Relaxed structures from a DFT study of Cl at the coincidence interface of Rh(111) with β-Si3N4(0001)

They can include metastable forms and reference structures, such as a clean host or a free molecule. Learned potentials proposed many of the starting structures, and made any amorphous part.

A slab (ClN96Rh124Si72), relaxed in r2SCAN with the first 67 atoms held:
293
Lattice="13.4368 0 0 -6.7184 11.6366 0 0 0 34" pbc="T T F"
N 11.208 1.063 15.329
N 2.041 1.396 15.323
N 6.912 1.42 15.329
N 4.489 4.951 15.323
N 0.187 5.293 15.323
N 8.804 5.268 15.328
N -2.246 8.872 15.328
N 6.876 9.137 15.328
N 2.033 9.157 15.329
Si 5.164 1.599 15.392
Si -1.199 2.487 15.392
Si 9.484 3.669 15.429
Si -1.53 5.523 15.445
Si 5.546 6.323 15.445
Si 2.751 7.554 15.392
Si 5.152 9.348 15.429
Si -1.201 10.26 15.429
Si -4.018 11.432 15.445
N -2.229 3.907 15.501
N 4.496 7.736 15.501
N -2.269 11.634 15.501
N 2.239 3.88 16.629
N 8.957 0.001 16.717
Si 1.521 2.249 16.732
N -0.155 2.424 16.71
N 4.697 2.535 16.71
Si 4.01 4.074 16.732
Si 1.185 5.317 16.732
N 2.175 6.682 16.71
N -4.48 7.759 16.713
Si 10.708 0.245 16.761
Si 7.87 1.396 16.761
N 9.006 2.753 16.848
Si 8.342 6.039 16.802
N 6.59 6.101 16.846
N -1.86 6.539 16.846
Si -2.683 8.087 16.802
Si 7.775 9.151 16.802
Si 1.574 9.999 16.761
N 4.597 10.22 16.848
N -0.169 10.304 16.848
N -4.733 10.638 16.846
Rh 6.217 4.757 18.527
Rh -0.51 6.887 18.527
Rh -5.709 11.633 18.527
Rh 10.272 2.327 18.563
Rh 8.904 4.658 18.646
Rh -1.767 9.263 18.646
Rh 3.595 9.336 18.563
Rh 6.298 9.356 18.646
Rh -0.433 11.614 18.563
Rh -0.466 2.344 18.696
Rh 4.921 2.306 18.696
Rh 2.261 6.99 18.696
Rh 3.647 0.03 18.823
Rh 8.957 0.001 18.842
Rh 11.728 0.05 18.779
Rh 7.529 2.376 18.779
Rh -1.799 4.586 18.823
Rh -3.114 6.835 18.813
Rh 4.869 7.025 18.823
Rh 7.474 7.038 18.813
Rh 0.896 9.214 18.779
Rh -4.362 9.404 18.813
Rh 2.267 2.317 18.878
Rh 0.871 4.637 18.878
Rh 3.578 4.686 18.878
Cl 4.722 2.529 4.9
N 11.189 3.874 6.512
N 4.488 7.804 6.503
N -2.231 11.634 6.533
Si 5.32 1.625 6.621
N 11.195 1.035 6.712
N 1.973 1.385 6.727
N 6.947 1.419 6.734
N 4.398 5.029 6.75
N 0.212 5.289 6.714
N 8.749 5.303 6.721
N -2.201 8.793 6.73
N 2.025 9.19 6.711
N 6.955 9.181 6.715
Si 2.822 0.042 6.949
Si 12.01 2.393 6.948
Si 2.794 7.806 6.944
Si 5.372 9.237 6.946
Si 9.491 3.903 6.95
Si -1.37 5.323 6.956
Si 5.3 6.324 6.955
Si -1.435 10.185 6.966
Si 10.701 0.187 8.074
Si 7.912 1.397 8.068
Si 1.527 2.271 8.068
N 4.706 2.449 8.087
N 2.233 3.876 8.107
Si 3.982 4.059 8.056
Si 1.21 5.295 8.066
Si 8.256 6.166 8.074
N -4.466 7.764 8.111
Si -2.722 7.951 8.075
Si 7.945 9.184 8.073
Si 1.523 10.039 8.071
N 2.249 11.63 8.117
N -0.243 2.513 8.172
N 9.009 2.823 8.181
N -2.054 6.296 8.182
N 6.493 6.399 8.178
N 2.276 6.725 8.166
N 4.68 10.19 8.179
N -0.23 10.27 8.184
N -4.417 10.59 8.179
Si 5.221 1.627 9.54
N 4.479 0.009 9.583
N 11.227 0.999 9.596
N 1.968 1.417 9.596
N 6.967 1.463 9.59
Si -1.211 2.441 9.633
Si 9.431 3.709 9.637
N -2.241 3.881 9.595
N 4.507 4.877 9.591
N 0.244 5.348 9.594
N 8.687 5.299 9.599
Si -1.504 5.493 9.644
Si 5.507 6.311 9.635
Si 2.713 7.591 9.628
N 4.48 7.759 9.583
N -2.203 8.758 9.605
N 1.97 9.178 9.596
N 6.968 9.227 9.597
Si 5.22 9.37 9.638
Si -1.209 10.21 9.639
Si -3.994 11.469 9.637
N 8.959 0.003 11.05
Si 10.703 0.185 11.026
Si 7.92 1.423 11.019
Si 1.531 2.274 11.025
N 4.715 2.451 11.019
Si 3.997 4.055 11.015
Si 1.209 5.299 11.025
Si 8.246 6.156 11.032
Si -2.73 7.949 11.033
Si 7.928 9.181 11.032
Si 1.525 10.037 11.026
N -0.224 2.456 11.061
N 8.956 2.851 11.073
N 2.243 3.88 11.055
N -2.01 6.34 11.078
N 6.494 6.333 11.073
N 2.237 6.73 11.059
N -4.477 7.76 11.06
N -0.225 10.216 11.076
N 4.709 10.214 11.071
N -4.48 10.607 11.075
N 4.475 0 12.531
N 11.215 1.024 12.48
N 1.997 1.409 12.48
N 6.943 1.446 12.476
Si 5.188 1.609 12.467
Si -1.204 2.462 12.496
Si 9.451 3.693 12.512
N -2.24 3.884 12.536
N 4.505 4.899 12.475
N 0.222 5.326 12.479
N 8.72 5.292 12.486
Si -1.529 5.493 12.521
Si 5.521 6.334 12.517
Si 2.733 7.573 12.494
N 4.482 7.756 12.532
N -2.222 8.788 12.489
N 1.998 9.173 12.48
N 6.94 9.199 12.486
Si 5.19 9.363 12.512
Si -1.205 10.223 12.512
Si -3.989 11.446 12.518
Si 10.705 0.183 13.907
Si 7.922 1.426 13.904
Si 1.522 2.269 13.903
N -0.226 2.454 13.933
N 4.709 2.454 13.921
N 2.241 3.88 13.945
Si 3.998 4.06 13.9
Si 1.205 5.307 13.903
Si 8.256 6.147 13.919
N 2.237 6.729 13.931
Si -2.732 7.958 13.919
Si 7.912 9.173 13.919
Si 1.522 10.034 13.907
N 8.956 0.002 13.954
N 8.962 2.844 13.964
N 6.508 6.319 13.971
N -2.008 6.358 13.973
N -4.479 7.759 13.962
N -0.225 10.222 13.966
N 4.697 10.212 13.964
N -4.501 10.6 13.972
Rh 11.619 1.544 20.849
Rh 2.249 8.554 20.85
Rh 0.889 1.523 20.92
Rh 6.285 1.527 20.85
Rh 4.949 3.885 20.919
Rh 10.285 3.853 20.949
Rh 0.876 6.217 20.92
Rh 8.92 6.187 20.912
Rh -3.104 8.506 20.911
Rh 4.916 8.555 20.947
Rh 7.619 8.569 20.91
Rh 3.633 1.542 20.976
Rh 8.952 1.556 20.956
Rh -0.478 3.834 20.976
Rh 2.238 3.872 21.036
Rh 7.6 3.891 20.961
Rh -1.782 6.18 20.971
Rh 3.561 6.248 20.977
Rh 6.245 6.203 20.972
Rh -0.455 8.509 20.962
Rh 0.888 10.848 20.955
Rh -4.466 10.877 20.973
Rh -1.766 10.853 20.951
Rh 3.593 10.856 20.959
Rh 6.291 10.861 20.965
Rh -0.438 0.773 23.131
Rh 2.243 0.775 23.146
Rh 4.939 0.773 23.138
Rh 7.616 0.775 23.126
Rh 10.303 0.767 23.125
Rh 6.262 3.105 23.13
Rh 8.947 3.103 23.142
Rh 11.64 3.084 23.14
Rh -0.449 5.419 23.144
Rh 4.92 5.427 23.144
Rh 10.289 5.414 23.131
Rh 0.89 7.742 23.131
Rh 3.573 7.762 23.139
Rh 6.266 7.77 23.13
Rh 8.957 7.752 23.092
Rh -3.12 10.075 23.133
Rh -0.449 10.067 23.144
Rh 2.234 10.078 23.126
Rh 4.937 10.086 23.145
Rh 0.892 3.101 23.17
Rh 3.581 3.094 23.171
Rh 2.243 5.426 23.17
Rh 7.594 5.432 23.154
Rh -1.789 7.734 23.154
Rh -5.808 10.093 23.157
Rh 0.896 0 25.321
Rh 11.644 -0.001 25.318
Rh -0.448 2.322 25.314
Rh 4.925 2.321 25.313
Rh 7.608 2.316 25.316
Rh 10.297 2.318 25.298
Rh -1.798 4.645 25.319
Rh 6.264 4.645 25.319
Rh 8.952 4.648 25.309
Rh -3.145 6.971 25.295
Rh -0.444 6.97 25.32
Rh 2.24 6.972 25.316
Rh 4.927 6.978 25.32
Rh 7.615 6.986 25.294
Rh -4.472 9.299 25.297
Rh -1.79 9.297 25.313
Rh 0.901 9.3 25.318
Rh 3.583 9.307 25.3
Rh 6.273 9.304 25.313
Rh -3.133 11.627 25.32
Rh -0.445 11.629 25.299
Rh 2.239 11.628 25.308
Rh 2.242 2.352 25.378
Rh 0.921 4.628 25.378
Rh 3.552 4.634 25.377
Rh 0.885 1.535 27.451
Rh 3.599 1.527 27.455
Rh 6.273 1.54 27.471
Rh 8.954 1.54 27.463
Rh 11.637 1.548 27.471
Rh -0.478 3.875 27.455
Rh 4.943 3.876 27.451
Rh 7.618 3.875 27.473
Rh 10.29 3.874 27.47
Rh -1.795 6.205 27.456
Rh 0.884 6.212 27.45
Rh 3.598 6.22 27.454
Rh 6.276 6.201 27.456
Rh 8.956 6.208 27.456
Rh -3.141 8.526 27.457
Rh -0.45 8.53 27.473
Rh 2.242 8.531 27.471
Rh 4.929 8.535 27.47
Rh 7.62 8.527 27.458
Rh -1.787 10.85 27.47
Rh -4.483 10.858 27.457
Rh 0.904 10.857 27.464
Rh 3.576 10.861 27.465
Rh 6.267 10.854 27.473

A slab (ClN96Rh124Si72), relaxed in r2SCAN with the first 67 atoms held:
293
Lattice="13.4368 0 0 -6.7184 11.6366 0 0 0 34" pbc="T T F"
N 11.208 1.063 15.329
N 2.041 1.396 15.323
N 6.912 1.42 15.329
N 4.489 4.951 15.323
N 0.187 5.293 15.323
N 8.804 5.268 15.328
N -2.246 8.872 15.328
N 6.876 9.137 15.328
N 2.033 9.157 15.329
Si 5.164 1.599 15.392
Si -1.199 2.487 15.392
Si 9.484 3.669 15.429
Si -1.53 5.523 15.445
Si 5.546 6.323 15.445
Si 2.751 7.554 15.392
Si 5.152 9.348 15.429
Si -1.201 10.26 15.429
Si -4.018 11.432 15.445
N -2.229 3.907 15.501
N 4.496 7.736 15.501
N -2.269 11.634 15.501
N 2.239 3.88 16.629
N 8.957 0.001 16.717
Si 1.521 2.249 16.732
N -0.155 2.424 16.71
N 4.697 2.535 16.71
Si 4.01 4.074 16.732
Si 1.185 5.317 16.732
N 2.175 6.682 16.71
N -4.48 7.759 16.713
Si 10.708 0.245 16.761
Si 7.87 1.396 16.761
N 9.006 2.753 16.848
Si 8.342 6.039 16.802
N 6.59 6.101 16.846
N -1.86 6.539 16.846
Si -2.683 8.087 16.802
Si 7.775 9.151 16.802
Si 1.574 9.999 16.761
N 4.597 10.22 16.848
N -0.169 10.304 16.848
N -4.733 10.638 16.846
Rh 6.217 4.757 18.527
Rh -0.51 6.887 18.527
Rh -5.709 11.633 18.527
Rh 10.272 2.327 18.563
Rh 8.904 4.658 18.646
Rh -1.767 9.263 18.646
Rh 3.595 9.336 18.563
Rh 6.298 9.356 18.646
Rh -0.433 11.614 18.563
Rh -0.466 2.344 18.696
Rh 4.921 2.306 18.696
Rh 2.261 6.99 18.696
Rh 3.647 0.03 18.823
Rh 8.957 0.001 18.842
Rh 11.728 0.05 18.779
Rh 7.529 2.376 18.779
Rh -1.799 4.586 18.823
Rh -3.114 6.835 18.813
Rh 4.869 7.025 18.823
Rh 7.474 7.038 18.813
Rh 0.896 9.214 18.779
Rh -4.362 9.404 18.813
Rh 2.267 2.317 18.878
Rh 0.871 4.637 18.878
Rh 3.578 4.686 18.878
N 4.478 -0.001 6.501
N -2.242 3.881 6.501
N 4.48 7.76 6.501
N 11.188 1.04 6.701
N 2.023 1.425 6.703
N 6.942 1.414 6.701
N 4.473 4.921 6.703
N 0.221 5.294 6.703
N 8.74 5.308 6.707
N -2.248 8.797 6.707
N 2.022 9.186 6.701
N 6.943 9.172 6.707
Si 5.361 1.446 6.943
Si 12.006 2.394 6.943
Si 2.786 7.801 6.943
Si 2.787 0.04 6.951
Si 9.504 3.922 6.95
Si -1.36 5.325 6.951
Si 5.29 6.274 6.951
Si 5.361 9.204 6.95
Si -1.43 10.15 6.95
N 8.957 0.001 8.095
Si 10.698 0.184 8.064
Si 7.929 1.417 8.064
Si 1.528 2.28 8.064
N 2.239 3.88 8.096
Si 3.98 4.064 8.065
Si 1.209 5.296 8.065
Si 8.245 6.16 8.071
N -4.48 7.759 8.104
Si -2.739 7.942 8.071
Si 7.929 9.175 8.071
Si 1.527 10.039 8.064
N 4.666 2.42 8.159
N -0.239 2.508 8.159
N 9.008 2.833 8.166
N -2.054 6.299 8.169
N 6.48 6.388 8.169
N 2.289 6.712 8.159
N 4.666 10.178 8.166
N -0.239 10.266 8.166
N -4.428 10.59 8.169
N 4.478 0.001 9.572
N 11.226 0.994 9.583
N 1.965 1.417 9.584
N 6.963 1.469 9.583
Si 5.214 1.614 9.627
Si -1.211 2.436 9.627
Si 9.432 3.71 9.636
N -2.241 3.88 9.572
N 4.508 4.874 9.584
N 0.243 5.348 9.584
N 8.683 5.297 9.59
Si -1.506 5.494 9.639
Si 5.509 6.316 9.639
Si 2.713 7.59 9.627
N 4.479 7.759 9.572
N -2.211 8.752 9.59
N 1.964 9.177 9.583
N 6.962 9.227 9.59
Si 5.214 9.372 9.636
Si -1.211 10.194 9.636
Si -4.005 11.467 9.639
N 8.957 0.001 11.034
Si 10.702 0.186 11.024
Si 7.925 1.42 11.024
Si 1.527 2.274 11.025
N 2.239 3.88 11.037
Si 3.985 4.066 11.025
Si 1.204 5.299 11.025
Si 8.246 6.154 11.033
N -4.48 7.759 11.043
Si -2.735 7.946 11.033
Si 7.923 9.177 11.033
Si 1.526 10.034 11.024
N -0.227 2.454 11.05
N 4.706 2.458 11.05
N 8.956 2.849 11.063
N -2.013 6.338 11.067
N 6.493 6.333 11.067
N 2.237 6.728 11.05
N -0.227 10.213 11.063
N 4.706 10.215 11.063
N -4.483 10.606 11.067
N 4.475 -0.001 12.518
N 11.214 1.024 12.472
N 1.995 1.408 12.472
N 6.943 1.444 12.472
Si 5.189 1.607 12.495
Si -1.205 2.462 12.495
Si 9.451 3.693 12.513
N -2.24 3.884 12.518
N 4.502 4.904 12.472
N 0.22 5.327 12.472
N 8.719 5.291 12.479
Si -1.53 5.494 12.521
Si 5.521 6.337 12.52
Si 2.732 7.572 12.495
N 4.481 7.757 12.518
N -2.223 8.787 12.48
N 1.996 9.172 12.472
N 6.939 9.199 12.48
Si 5.189 9.364 12.513
Si -1.205 10.22 12.513
Si -3.993 11.446 12.521
N 8.957 0.001 13.94
Si 10.706 0.185 13.911
Si 7.924 1.423 13.911
Si 1.523 2.269 13.908
N -0.227 2.453 13.924
N 4.707 2.458 13.924
N 2.239 3.88 13.927
Si 3.992 4.066 13.908
Si 1.202 5.305 13.908
Si 8.258 6.146 13.924
N 2.236 6.729 13.924
N -4.48 7.759 13.946
Si -2.734 7.96 13.924
Si 7.91 9.171 13.924
Si 1.524 10.032 13.911
N 8.962 2.843 13.956
N 6.508 6.32 13.964
N -2.008 6.358 13.964
N -0.225 10.221 13.956
N 4.697 10.213 13.956
N -4.502 10.6 13.964
Rh 6.283 1.526 20.849
Rh 2.247 8.554 20.849
Rh 0.888 1.525 20.924
Rh 11.619 1.544 20.851
Rh 10.286 3.849 20.95
Rh 4.944 3.883 20.922
Rh 0.874 6.216 20.921
Rh 8.913 6.185 20.908
Rh -3.107 8.506 20.91
Rh 4.913 8.555 20.944
Rh 7.615 8.568 20.906
Rh 3.63 1.542 20.978
Rh 8.951 1.555 20.956
Rh -0.479 3.834 20.981
Rh 2.235 3.871 21.038
Rh 7.595 3.89 20.959
Rh -1.782 6.179 20.97
Rh 3.556 6.246 20.98
Rh 6.239 6.201 20.97
Rh -0.456 8.508 20.961
Rh 0.886 10.848 20.955
Rh -4.469 10.88 20.972
Rh -1.768 10.853 20.951
Rh 3.591 10.857 20.959
Rh 6.287 10.864 20.967
Rh -0.439 0.77 23.14
Rh 2.238 0.769 23.149
Rh 4.937 0.773 23.138
Rh 7.614 0.775 23.125
Rh 10.302 0.767 23.126
Rh 6.26 3.106 23.13
Rh 8.945 3.104 23.14
Rh 11.636 3.087 23.148
Rh -0.458 5.419 23.147
Rh 4.917 5.427 23.143
Rh 10.274 5.42 23.109
Rh 0.888 7.742 23.131
Rh 3.571 7.762 23.138
Rh 6.262 7.767 23.132
Rh 8.954 7.753 23.092
Rh -5.812 10.078 23.136
Rh -3.124 10.074 23.131
Rh -0.452 10.067 23.14
Rh 2.232 10.078 23.125
Rh 4.936 10.085 23.144
Rh 0.889 3.1 23.172
Rh 3.578 3.092 23.176
Rh 2.238 5.426 23.176
Rh 7.589 5.431 23.155
Rh -1.792 7.733 23.152
Rh 0.893 0.012 25.349
Rh 11.642 0.002 25.322
Rh -0.449 2.324 25.317
Rh 4.924 2.321 25.314
Rh 7.607 2.317 25.312
Rh 10.296 2.317 25.299
Rh -1.789 4.637 25.348
Rh 6.263 4.645 25.319
Rh 8.957 4.649 25.303
Rh -3.142 6.966 25.29
Rh -0.445 6.97 25.318
Rh 2.238 6.974 25.317
Rh 4.925 6.98 25.318
Rh 7.615 6.987 25.291
Rh -4.477 9.307 25.292
Rh -1.793 9.297 25.309
Rh 0.899 9.302 25.314
Rh 3.581 9.308 25.296
Rh 6.275 9.31 25.308
Rh -3.135 11.63 25.318
Rh -0.446 11.628 25.295
Rh 2.236 11.628 25.306
Rh 2.238 2.348 25.377
Rh 0.912 4.627 25.377
Rh 3.551 4.634 25.38
Rh 0.889 6.237 27.45
Rh 0.904 1.512 27.498
Rh 3.621 1.52 27.457
Rh 6.277 1.539 27.466
Rh 8.947 1.539 27.463
Rh 11.604 1.53 27.47
Rh -0.491 3.905 27.505
Rh 4.947 3.876 27.45
Rh 7.619 3.875 27.471
Rh 10.273 3.877 27.468
Rh -1.801 6.215 27.451
Rh 3.602 6.225 27.452
Rh 6.274 6.201 27.452
Rh 8.95 6.21 27.451
Rh -3.144 8.525 27.453
Rh -0.455 8.536 27.47
Rh 2.241 8.535 27.467
Rh 4.929 8.538 27.468
Rh 7.618 8.524 27.454
Rh -1.785 10.844 27.467
Rh 6.26 10.84 27.473
Rh -4.478 10.85 27.453
Rh 0.902 10.856 27.461
Rh 3.571 10.856 27.465
Cl 0.743 3.017 29.299

A slab (ClN96Rh125Si72), relaxed in r2SCAN with the first 67 atoms held:
294
Lattice="13.4368 0 0 -6.7184 11.6366 0 0 0 34" pbc="T T F"
N 11.208 1.063 15.329
N 2.041 1.396 15.323
N 6.912 1.42 15.329
N 4.489 4.951 15.323
N 0.187 5.293 15.323
N 8.804 5.268 15.328
N -2.246 8.872 15.328
N 6.876 9.137 15.328
N 2.033 9.157 15.329
Si 5.164 1.599 15.392
Si -1.199 2.487 15.392
Si 9.484 3.669 15.429
Si -1.53 5.523 15.445
Si 5.546 6.323 15.445
Si 2.751 7.554 15.392
Si 5.152 9.348 15.429
Si -1.201 10.26 15.429
Si -4.018 11.432 15.445
N -2.229 3.907 15.501
N 4.496 7.736 15.501
N -2.269 11.634 15.501
N 2.239 3.88 16.629
N 8.957 0.001 16.717
Si 1.521 2.249 16.732
N -0.155 2.424 16.71
N 4.697 2.535 16.71
Si 4.01 4.074 16.732
Si 1.185 5.317 16.732
N 2.175 6.682 16.71
N -4.48 7.759 16.713
Si 10.708 0.245 16.761
Si 7.87 1.396 16.761
N 9.006 2.753 16.848
Si 8.342 6.039 16.802
N 6.59 6.101 16.846
N -1.86 6.539 16.846
Si -2.683 8.087 16.802
Si 7.775 9.151 16.802
Si 1.574 9.999 16.761
N 4.597 10.22 16.848
N -0.169 10.304 16.848
N -4.733 10.638 16.846
Rh 6.217 4.757 18.527
Rh -0.51 6.887 18.527
Rh -5.709 11.633 18.527
Rh 10.272 2.327 18.563
Rh 8.904 4.658 18.646
Rh -1.767 9.263 18.646
Rh 3.595 9.336 18.563
Rh 6.298 9.356 18.646
Rh -0.433 11.614 18.563
Rh -0.466 2.344 18.696
Rh 4.921 2.306 18.696
Rh 2.261 6.99 18.696
Rh 3.647 0.03 18.823
Rh 8.957 0.001 18.842
Rh 11.728 0.05 18.779
Rh 7.529 2.376 18.779
Rh -1.799 4.586 18.823
Rh -3.114 6.835 18.813
Rh 4.869 7.025 18.823
Rh 7.474 7.038 18.813
Rh 0.896 9.214 18.779
Rh -4.362 9.404 18.813
Rh 2.267 2.317 18.878
Rh 0.871 4.637 18.878
Rh 3.578 4.686 18.878
N 4.479 -0.001 6.502
N -2.242 3.881 6.502
N 4.48 7.76 6.501
N 11.189 1.04 6.701
N 2.023 1.425 6.703
N 6.942 1.415 6.701
N 4.473 4.921 6.703
N 0.22 5.295 6.703
N 8.74 5.308 6.707
N -2.248 8.797 6.707
N 2.022 9.186 6.701
N 6.943 9.173 6.707
Si 5.361 1.446 6.943
Si 12.007 2.394 6.943
Si 2.786 7.801 6.943
Si 2.787 0.04 6.952
Si 9.504 3.922 6.95
Si -1.36 5.325 6.952
Si 5.29 6.274 6.952
Si 5.361 9.204 6.95
Si -1.43 10.15 6.95
N 8.957 0.001 8.095
Si 10.698 0.184 8.064
Si 7.929 1.417 8.064
Si 1.528 2.28 8.064
N 2.239 3.88 8.096
Si 3.98 4.064 8.064
Si 1.209 5.296 8.064
Si 8.245 6.16 8.071
N -4.48 7.759 8.103
Si -2.739 7.942 8.071
Si 7.929 9.175 8.071
Si 1.527 10.039 8.064
N 4.666 2.42 8.159
N -0.239 2.508 8.159
N 9.008 2.833 8.166
N -2.054 6.299 8.169
N 6.48 6.388 8.169
N 2.29 6.712 8.159
N 4.666 10.178 8.166
N -0.239 10.266 8.166
N -4.428 10.59 8.169
N 4.479 0.001 9.572
N 11.226 0.994 9.583
N 1.965 1.418 9.584
N 6.963 1.469 9.583
Si 5.214 1.614 9.627
Si -1.211 2.437 9.627
Si 9.432 3.711 9.636
N -2.241 3.88 9.572
N 4.508 4.875 9.584
N 0.243 5.348 9.584
N 8.683 5.298 9.59
Si -1.506 5.494 9.639
Si 5.509 6.316 9.639
Si 2.714 7.59 9.627
N 4.479 7.759 9.572
N -2.211 8.752 9.59
N 1.965 9.177 9.583
N 6.962 9.227 9.59
Si 5.214 9.372 9.636
Si -1.211 10.194 9.636
Si -4.005 11.467 9.639
N 8.957 0.001 11.034
Si 10.702 0.186 11.024
Si 7.925 1.42 11.024
Si 1.527 2.274 11.025
N 2.239 3.88 11.037
Si 3.985 4.066 11.025
Si 1.204 5.299 11.025
Si 8.246 6.154 11.033
N -4.48 7.759 11.044
Si -2.735 7.946 11.033
Si 7.923 9.177 11.033
Si 1.526 10.034 11.024
N -0.227 2.454 11.05
N 4.707 2.458 11.05
N 8.956 2.85 11.063
N -2.012 6.338 11.067
N 6.493 6.333 11.067
N 2.237 6.729 11.05
N -0.227 10.213 11.064
N 4.706 10.215 11.063
N -4.483 10.606 11.067
N 4.475 -0.001 12.518
N 11.214 1.024 12.472
N 1.995 1.408 12.472
N 6.943 1.444 12.472
Si 5.189 1.607 12.495
Si -1.205 2.461 12.495
Si 9.451 3.693 12.513
N -2.24 3.884 12.518
N 4.502 4.905 12.472
N 0.22 5.327 12.472
N 8.719 5.291 12.48
Si -1.53 5.494 12.52
Si 5.521 6.337 12.52
Si 2.732 7.572 12.495
N 4.481 7.757 12.518
N -2.223 8.787 12.48
N 1.996 9.172 12.472
N 6.939 9.199 12.48
Si 5.189 9.364 12.513
Si -1.205 10.22 12.513
Si -3.993 11.446 12.52
N 8.957 0.001 13.94
Si 10.706 0.185 13.911
Si 7.924 1.424 13.911
Si 1.523 2.269 13.908
N -0.227 2.453 13.924
N 4.707 2.458 13.924
N 2.239 3.88 13.927
Si 3.992 4.066 13.908
Si 1.202 5.305 13.908
Si 8.258 6.146 13.924
N 2.236 6.729 13.924
N -4.48 7.759 13.948
Si -2.733 7.96 13.924
Si 7.91 9.171 13.924
Si 1.524 10.032 13.911
N 8.962 2.843 13.956
N 6.508 6.319 13.964
N -2.009 6.358 13.964
N -0.225 10.221 13.956
N 4.698 10.213 13.956
N -4.502 10.6 13.964
Rh 2.249 8.559 20.85
Rh 0.889 1.527 20.926
Rh 6.284 1.53 20.851
Rh 11.62 1.546 20.85
Rh 4.946 3.887 20.922
Rh 0.876 6.221 20.92
Rh 8.92 6.19 20.912
Rh -3.104 8.513 20.914
Rh 4.915 8.559 20.949
Rh 7.616 8.576 20.912
Rh 3.626 1.541 20.98
Rh 8.951 1.56 20.956
Rh -0.479 3.84 20.981
Rh 2.236 3.875 21.032
Rh 7.596 3.896 20.957
Rh 10.286 3.856 20.952
Rh -1.786 6.188 20.962
Rh 6.249 6.209 20.963
Rh 3.563 6.252 20.979
Rh -0.455 8.512 20.964
Rh -4.469 10.877 20.967
Rh -1.769 10.858 20.954
Rh 0.887 10.852 20.956
Rh 3.593 10.86 20.961
Rh 6.291 10.866 20.971
Rh -0.447 0.781 23.139
Rh 4.944 0.779 23.134
Rh 7.616 0.781 23.13
Rh 10.299 0.774 23.121
Rh 6.266 3.111 23.135
Rh 8.947 3.111 23.144
Rh 11.634 3.09 23.139
Rh -0.45 5.426 23.148
Rh 4.92 5.434 23.15
Rh 10.289 5.422 23.132
Rh 0.889 7.753 23.131
Rh 3.574 7.773 23.139
Rh 6.266 7.772 23.123
Rh 8.956 7.755 23.088
Rh -3.123 10.081 23.137
Rh -0.451 10.074 23.143
Rh 2.233 10.086 23.129
Rh 2.247 0.782 23.153
Rh 0.887 3.105 23.171
Rh 3.587 3.098 23.161
Rh 2.244 5.439 23.164
Rh 7.595 5.441 23.153
Rh -1.793 7.74 23.151
Rh -5.806 10.09 23.159
Rh 4.937 10.093 23.151
Rh 0.89 0.006 25.305
Rh 8.959 0 25.31
Rh 11.649 0.002 25.341
Rh -0.45 2.323 25.329
Rh 4.928 2.321 25.305
Rh 7.609 2.324 25.319
Rh 10.298 2.323 25.3
Rh -1.798 4.651 25.322
Rh 0.893 4.653 25.335
Rh 3.577 4.656 25.334
Rh 6.266 4.651 25.318
Rh 8.953 4.656 25.314
Rh -3.146 6.983 25.296
Rh -0.444 6.985 25.321
Rh 2.239 6.995 25.308
Rh 4.924 6.994 25.322
Rh 7.612 6.999 25.294
Rh -4.472 9.317 25.315
Rh -1.791 9.308 25.318
Rh 0.899 9.312 25.321
Rh 3.583 9.318 25.302
Rh 6.27 9.322 25.335
Rh -3.138 11.628 25.34
Rh -0.448 11.635 25.301
Rh 2.23 2.326 25.355
Rh 0.898 1.578 27.524
Rh 3.618 1.568 27.469
Rh 6.275 1.553 27.467
Rh 8.947 1.555 27.467
Rh 11.607 1.576 27.462
Rh -0.462 3.894 27.479
Rh 2.243 3.897 27.49
Rh 4.929 3.888 27.472
Rh 7.611 3.885 27.472
Rh 10.294 3.89 27.473
Rh -1.792 6.214 27.458
Rh 0.894 6.217 27.471
Rh 3.583 6.216 27.476
Rh 6.269 6.205 27.456
Rh 8.956 6.209 27.457
Rh -3.131 8.527 27.46
Rh -0.446 8.535 27.477
Rh 2.237 8.538 27.47
Rh 4.916 8.529 27.473
Rh 7.617 8.502 27.452
Rh -4.464 10.859 27.508
Rh -1.779 10.862 27.477
Rh 0.897 10.866 27.468
Rh 3.563 10.867 27.472
Rh 6.242 10.853 27.527
Cl -5.847 11.613 29.394
